Relaxed point defects in K2ZnSe2 (Ibam)

Each is one defect in a periodic cell, named by the atoms that it adds and removes. Nearby atoms may have rearranged, and its site needn't be the most stable one. Unless it was free, the lattice is the bulk crystal's, which may come from another functional.

One Zn vacancy (K24Se24Zn11), relaxed in r2SCAN+rVV10:
59
Lattice="-10.2761 6.5477 3.2005 10.2761 6.5477 -3.2005 0 13.0954 -12.8019" pbc="T T T"
K 8.411 17.865 -13.079
K 4.732 15.111 -12.764
K 1.111 17.816 -12.751
Se 4.875 18.366 -12.834
Se 2.112 21.028 -12.766
Se 0.705 14.548 -12.2
Zn -3.476 19.637 -11.192
Zn 3.476 19.637 -11.212
Se -0.705 14.548 -10.204
K -1.111 17.816 -9.652
Se 5.655 14.524 -9.59
K -4.732 15.111 -9.639
Se 2.191 18.213 -9.631
Se -4.875 18.366 -9.569
Se -2.112 21.028 -9.638
K 1.224 21.465 -9.576
K 2.457 14.859 -9.508
Se 1.585 11.499 -9.359
K -8.411 17.865 -9.325
Zn 0.291 12.98 -8.081
Zn 6.906 13.079 -8.007
Zn -3.409 19.647 -8.024
K -1.191 8.5 -6.458
K -4.561 11.242 -6.463
Se -1.313 11.866 -6.508
Se -2.076 18.258 -6.452
Se 2.08 7.878 -6.407
K 5.627 8.417 -6.4
Se 5.566 11.705 -6.413
Se -5.467 14.443 -6.399
Se 1.297 14.52 -6.42
K -2.179 15.016 -6.356
K 4.649 14.965 -6.402
K -5.566 17.713 -6.373
K 1.2 17.769 -6.423
K 2.317 11.145 -6.261
Zn 3.37 6.532 -4.794
Zn -6.829 13.071 -4.813
Zn 0 13.124 -4.801
K 7.82 8.311 -3.294
K -2.317 11.145 -3.341
K -1.2 4.674 -3.179
Se -2.08 7.878 -3.194
Se 4.622 7.976 -3.212
Se -5.566 11.705 -3.188
Se -1.297 14.52 -3.182
Se 2.076 5.163 -3.15
K 1.191 8.5 -3.144
K 4.561 11.242 -3.139
Se 1.313 11.866 -3.093
Zn -3.447 6.524 -1.588
Zn 3.409 6.552 -1.578
Zn -0.291 12.98 -1.521
Se -1.585 11.499 -0.242
Se -2.191 5.118 0.029
Se -4.809 7.896 -0.002
K -1.224 8.37 -0.025
K -8.097 8.468 -0.045
K -4.71 11.165 -0.028
